Relaxed crystal structures

TiTa2O7 (C2/m), relaxed in r2SCAN+U:
{"group": "C2/m", "cell": {"a": 20.434, "b": 3.774, "c": 12, "beta": 119.74}, "sites": [["Ti", "2a", 0, 0, 0], ["Ti", "4i", 0.9258, 0, 0.369], ["Ta", "4i", 0.1779, 0, -0.012], ["Ta", "4i", 0.1071, 0, 0.3654], ["Ta", "4i", 0.2924, 0, 0.3583], ["O", "2b", 0, 0.5, 0], ["O", "4i", 0.0987, 0, 0.012], ["O", "4i", 0.0489, 0, 0.1969], ["O", "4i", 0.8771, 0, 0.1964], ["O", "4i", 0.2467, 0, 0.1865], ["O", "4i", 0.2082, 0, 0.3808], ["O", "4i", 0.0271, 0, 0.4201], ["O", "4i", 0.7082, 0, 0], ["O", "4i", 0.6286, 0, 0.4219], ["O", "4i", 0.4019, 0, 0.3774], ["O", "4i", 0.8244, 0, 0.4004]]}

TiV2O7 (C2), relaxed in r2SCAN+U:
{"group": "C2", "cell": {"a": 19.294, "b": 3.642, "c": 11.642, "beta": 118.17}, "sites": [["Ti", "2a", 0, 0.03, 0], ["Ti", "4c", 0.9228, -0.0249, 0.3792], ["V", "4c", 0.1771, -0.0146, -0.0286], ["V", "4c", 0.1066, 0.0326, 0.3618], ["V", "4c", 0.2856, -0.0239, 0.351], ["O", "2a", 0, 0.5088, 0], ["O", "4c", 0.1046, -0.0036, 0.0101], ["O", "4c", 0.0516, 0.0175, 0.2039], ["O", "4c", 0.8738, -0.0189, 0.1912], ["O", "4c", 0.246, -0.0195, 0.1963], ["O", "4c", 0.2079, -0.0278, 0.3836], ["O", "4c", 0.029, -0.0261, 0.4222], ["O", "4c", 0.7088, -0.0139, -0.0015], ["O", "4c", 0.622, -0.0195, 0.4044], ["O", "4c", 0.3981, -0.0243, 0.3751], ["O", "4c", 0.8194, -0.0229, 0.3971]]}

TiV2O7 (Cmmm), relaxed in r2SCAN+U:
{"group": "Cmmm", "cell": {"a": 14.461, "b": 3.667, "c": 5.545}, "sites": [["Ti", "2a", 0, 0, 0], ["V", "4h", 0.1638, 0, 0.5], ["O", "2b", 0.5, 0, 0], ["O", "4h", 0.2987, 0, 0.5], ["O", "8o", 0.0988, 0, 0.2558]]}

TiV2O7 (C2), relaxed in r2SCAN+U:
{"group": "C2", "cell": {"a": 14.22, "b": 3.684, "c": 5.443, "beta": 92.33}, "sites": [["Ti", "2a", 0, 0.03, 0], ["V", "4c", 0.1641, -0.0022, 0.5301], ["O", "2a", 0, 0.5012, 0], ["O", "4c", 0.2994, -0.0013, 0.4901], ["O", "4c", 0.0802, 0.0005, 0.3122], ["O", "4c", 0.1175, 0.0001, 0.8028]]}

TiV2O7 (P1), relaxed in r2SCAN+U:
{"group": "P1", "cell": {"a": 9.819, "b": 3.639, "c": 11.648, "alpha": 90.03, "beta": 117.66, "gamma": 79.33}, "sites": [["Ti", "1a", 0, 0.03, 0.997], ["Ti", "1a", 0.8463, 0.0526, 0.3776], ["Ti", "1a", 0.155, 0.8979, 0.6193], ["V", "1a", 0.3551, 0.8081, 0.9698], ["V", "1a", 0.6469, 0.162, 0.0272], ["V", "1a", 0.2148, 0.9233, 0.3615], ["V", "1a", 0.7882, 0.1405, 0.6376], ["V", "1a", 0.5717, 0.691, 0.3488], ["V", "1a", 0.4295, 0.2617, 0.6471], ["O", "1a", 0.0049, 0.5063, 0.0074], ["O", "1a", 0.209, 0.8919, 0.0073], ["O", "1a", 0.7908, 0.1008, 0.9871], ["O", "1a", 0.1051, 0.9642, 0.2045], ["O", "1a", 0.8987, 0.0698, 0.7962], ["O", "1a", 0.7497, 0.1068, 0.1897], ["O", "1a", 0.2538, 0.8545, 0.8074], ["O", "1a", 0.492, 0.7351, 0.1941], ["O", "1a", 0.5082, 0.2268, 0.8017], ["O", "1a", 0.4178, 0.7636, 0.3827], ["O", "1a", 0.5862, 0.1798, 0.6156], ["O", "1a", 0.0588, 0.9448, 0.4213], ["O", "1a", 0.9427, 0.0034, 0.5769], ["O", "1a", 0.4188, 0.277, 0.9972], ["O", "1a", 0.5834, 0.6947, 0.0001], ["O", "1a", 0.2466, 0.3574, 0.4049], ["O", "1a", 0.7583, 0.6024, 0.5957], ["O", "1a", 0.7968, 0.578, 0.3737], ["O", "1a", 0.2047, 0.3737, 0.6238], ["O", "1a", 0.6398, 0.1579, 0.3956], ["O", "1a", 0.3622, 0.7963, 0.6016]]}

TiV2O7 (C2), relaxed in r2SCAN+U:
{"group": "C2", "cell": {"a": 19.976, "b": 3.606, "c": 11.65, "beta": 121.25}, "sites": [["Ti", "2a", 0, 0.03, 0], ["V", "4c", 0.9211, 0.0638, 0.3529], ["V", "4c", 0.1877, 0.0193, 0.0164], ["Ti", "4c", 0.1055, 0.0555, 0.3676], ["V", "4c", 0.2934, 0.0601, 0.3679], ["O", "2a", 0, 0.5362, 0], ["O", "4c", 0.1065, 0.0254, 0.0156], ["O", "4c", 0.0505, 0.0445, 0.1973], ["O", "4c", 0.8728, 0.0617, 0.1885], ["O", "4c", 0.2546, 0.0599, 0.1943], ["O", "4c", 0.2138, 0.0586, 0.3741], ["O", "4c", 0.0183, 0.06, 0.4049], ["O", "4c", 0.707, 0.0522, 0.0035], ["O", "4c", 0.6342, 0.0573, 0.4306], ["O", "4c", 0.408, 0.0596, 0.3808], ["O", "4c", 0.8261, 0.0589, 0.3934]]}

TiV2O7 (P1), relaxed in r2SCAN+U:
{"group": "P1", "cell": {"a": 10.167, "b": 3.591, "c": 11.673, "alpha": 90.02, "beta": 120.72, "gamma": 79.76}, "sites": [["Ti", "1a", 0.996, 0.032, 0], ["Ti", "1a", 0.2047, 0.949, 0.3664], ["Ti", "1a", 0.785, 0.1592, 0.6326], ["V", "1a", 0.8385, 0.137, 0.3524], ["V", "1a", 0.1543, 0.9792, 0.6475], ["V", "1a", 0.3747, 0.8378, 0.016], ["V", "1a", 0.6222, 0.2036, 0.9815], ["V", "1a", 0.5817, 0.7643, 0.3667], ["V", "1a", 0.4091, 0.3508, 0.6303], ["O", "1a", 0.0216, 0.5247, 0.0043], ["O", "1a", 0.2137, 0.921, 0.0146], ["O", "1a", 0.7866, 0.1302, 0.9841], ["O", "1a", 0.0903, 0.9975, 0.1967], ["O", "1a", 0.8888, 0.0983, 0.8033], ["O", "1a", 0.7455, 0.1834, 0.189], ["O", "1a", 0.2548, 0.929, 0.8117], ["O", "1a", 0.5078, 0.8018, 0.1948], ["O", "1a", 0.4901, 0.3088, 0.8053], ["O", "1a", 0.4216, 0.8432, 0.3712], ["O", "1a", 0.5668, 0.2706, 0.623], ["O", "1a", 0.0339, 0.0377, 0.4076], ["O", "1a", 0.9619, 0.0741, 0.5999], ["O", "1a", 0.4158, 0.3405, 0.0033], ["O", "1a", 0.5875, 0.7539, 0.9969], ["O", "1a", 0.2638, 0.4208, 0.4298], ["O", "1a", 0.7269, 0.6897, 0.5692], ["O", "1a", 0.8132, 0.6484, 0.3818], ["O", "1a", 0.1811, 0.4645, 0.6193], ["O", "1a", 0.6492, 0.23, 0.3938], ["O", "1a", 0.3446, 0.8818, 0.6061]]}

Cr2TiO7 (C2), relaxed in r2SCAN+U:
{"group": "C2", "cell": {"a": 13.156, "b": 3.782, "c": 5.596, "beta": 91.7}, "sites": [["Ti", "2a", 0, 0.03, 0], ["Cr", "4c", 0.1671, -0.0149, 0.5279], ["O", "2a", 0, 0.4853, 0], ["O", "4c", 0.3041, -0.0147, 0.4864], ["O", "4c", 0.0881, -0.0137, 0.295], ["O", "4c", 0.1254, -0.0133, 0.8007]]}
